Relaxed structures: Fm-3m HgF2(110) on Fddd Sc2Se3(001)

2 cells of HgF2(110) on 1 of Sc2Se3(001), with [1-12] along [110]; the film is strained by −1.9% and −2.2% in the plane and +3.1% along its normal. The learned potential PET-MAD placed the film on the substrate, for up to three pairs of terminations. DFT then relaxed up to 6 Å on each side of the interface, with the rest of the substrate held and the rest of the film rigid, and the same atoms of each slab alone.

The interface (48 F, 24 Hg, 16 Sc and 24 Se atoms), relaxed in r2SCAN+rVV10:
112
Lattice="6.6451 0 0 2.197 6.2713 0 0 0 60.48" pbc="T T F"
Se 2.344 1.654 7.317
Se 6.494 4.615 7.315
Sc 4.418 3.141 7.688
Sc 3.322 0.005 9.183
Sc 7.741 3.138 9.173
Se 5.552 1.521 9.323
Se 3.286 4.755 9.325
Se 2.226 1.606 11.133
Se 6.619 4.666 11.133
Sc 4.42 3.136 11.226
Se 5.53 1.603 13.105
Sc 1.099 3.136 13.081
Se 3.312 4.668 13.105
Sc 0 0 14.964
Se 2.2 1.583 14.991
Sc 4.421 3.136 15.019
Se 6.643 4.688 14.991
Se 5.566 1.554 16.878
Sc 1.099 3.136 16.901
Se 3.276 4.718 16.878
Sc 0 0 18.832
Se 2.178 1.582 18.856
Se 6.664 4.689 18.856
Sc 3.322 0 20.715
Se 5.544 1.552 20.742
Se 3.298 4.719 20.742
Sc 1.099 3.136 20.769
Se 2.213 1.532 22.629
Se 6.629 4.739 22.629
Sc 0 0 22.652
Se 5.532 1.527 24.595
Se 3.326 4.704 24.567
Sc 5.521 6.26 24.64
Sc 4.448 3.132 26.413
Sc 2.191 6.207 26.432
Se 6.588 4.715 26.507
Se 2.253 1.516 26.605
Se 5.45 1.463 28.24
Se 3.448 4.768 28.292
Sc 2.983 0.418 29.235
F 3.158 2.114 30.144
F 6.432 5.629 30.253
F 1.429 0.463 30.528
Hg 2.416 4.473 30.488
Hg 5.801 2.058 30.554
F 4.705 3.859 31.398
F 1.506 3.973 32.311
F 6.319 2.117 32.628
F 3.947 0.957 32.705
Hg 1.832 1.589 32.806
Hg 5.957 4.912 32.803
F 3.637 5.604 32.963
F 7.19 5.536 34.622
F 2.791 2.496 34.735
Hg 5.02 1.649 34.794
F 5.06 3.953 34.781
F 0.559 0.95 34.879
Hg 2.79 4.822 34.869
F 3.921 0.903 36.799
Hg 1.699 1.68 36.799
F 6.126 2.457 36.8
F 1.697 4.039 36.799
Hg 6.12 4.816 36.799
F 3.902 5.593 36.8
F 0.598 0.903 38.818
Hg 5.021 1.68 38.818
F 2.803 2.457 38.819
F 5.019 4.039 38.818
Hg 2.797 4.816 38.818
F 7.224 5.593 38.819
F 3.921 0.903 40.836
Hg 1.699 1.68 40.837
F 6.126 2.457 40.837
F 1.697 4.039 40.836
Hg 6.12 4.816 40.837
F 3.902 5.593 40.837
F 0.598 0.903 42.855
Hg 5.021 1.68 42.855
F 2.803 2.457 42.856
F 5.019 4.039 42.855
Hg 2.797 4.816 42.855
F 7.224 5.593 42.856
F 3.921 0.903 44.873
Hg 1.699 1.68 44.874
F 6.126 2.457 44.875
F 1.697 4.039 44.873
Hg 6.12 4.816 44.874
F 3.902 5.593 44.875
F 0.598 0.903 46.892
Hg 5.021 1.68 46.892
F 2.803 2.457 46.893
F 5.019 4.039 46.892
Hg 2.797 4.816 46.892
F 7.224 5.593 46.893
F 3.884 0.946 48.904
Hg 1.699 1.678 48.901
F 6.164 2.409 48.904
F 1.66 4.082 48.904
Hg 6.12 4.814 48.901
F 3.94 5.545 48.904
F 0.668 0.745 50.92
F 2.728 2.602 50.918
F 5.09 3.88 50.92
F 7.149 5.738 50.918
Hg 5.018 1.675 50.989
Hg 2.794 4.81 50.989
Hg 1.7 1.671 52.985
Hg 6.121 4.807 52.985
F 3.688 1.172 53.095
F 6.358 2.178 53.094
F 8.109 4.308 53.095
F 4.134 5.314 53.094

The strained slab of Fm-3m HgF2(110) alone (48 F and 24 Hg atoms), relaxed in r2SCAN+rVV10:
72
Lattice="6.6451 0 0 2.197 6.2713 0 0 0 35.84" pbc="T T F"
F 6.978 1.151 6.707
F 3.014 2.139 6.711
F 4.753 4.292 6.705
F 7.436 5.282 6.704
Hg 4.994 1.647 6.816
Hg 2.769 4.783 6.817
F 3.973 0.72 8.849
Hg 1.672 1.656 8.807
F 6.006 2.58 8.848
Hg 6.096 4.785 8.803
F 1.762 3.86 8.862
F 3.787 5.721 8.854
F 0.535 0.93 10.861
Hg 4.997 1.649 10.879
F 2.818 2.381 10.855
F 4.951 4.064 10.862
Hg 2.775 4.79 10.884
F 7.242 5.505 10.857
F 3.899 0.882 12.874
Hg 1.677 1.659 12.874
F 6.104 2.436 12.875
F 1.675 4.018 12.874
Hg 6.098 4.794 12.874
F 3.88 5.571 12.875
F 0.577 0.882 14.893
Hg 5 1.659 14.893
F 2.782 2.436 14.894
F 4.998 4.018 14.893
Hg 2.776 4.794 14.893
F 7.203 5.571 14.894
F 3.899 0.882 16.911
Hg 1.677 1.659 16.912
F 6.104 2.436 16.912
F 1.675 4.018 16.911
Hg 6.098 4.794 16.912
F 3.88 5.571 16.912
F 0.577 0.882 18.93
Hg 5 1.659 18.93
F 2.782 2.436 18.931
F 4.998 4.018 18.93
Hg 2.776 4.794 18.93
F 7.203 5.571 18.931
F 3.899 0.882 20.948
Hg 1.677 1.659 20.949
F 6.104 2.436 20.95
F 1.675 4.018 20.948
Hg 6.098 4.794 20.949
F 3.88 5.571 20.95
F 0.577 0.882 22.967
Hg 5 1.659 22.967
F 2.782 2.436 22.968
F 4.998 4.018 22.967
Hg 2.776 4.794 22.967
F 7.203 5.571 22.968
F 3.862 0.925 24.979
Hg 1.677 1.657 24.976
F 6.142 2.388 24.979
F 1.638 4.061 24.979
Hg 6.098 4.793 24.976
F 3.918 5.523 24.979
F 0.647 0.724 26.995
F 2.706 2.581 26.993
F 5.068 3.859 26.995
F 7.127 5.717 26.993
Hg 4.997 1.653 27.064
Hg 2.773 4.789 27.064
Hg 1.678 1.65 29.06
Hg 6.099 4.786 29.06
F 3.667 1.151 29.17
F 6.337 2.157 29.169
F 8.088 4.287 29.17
F 4.113 5.292 29.169
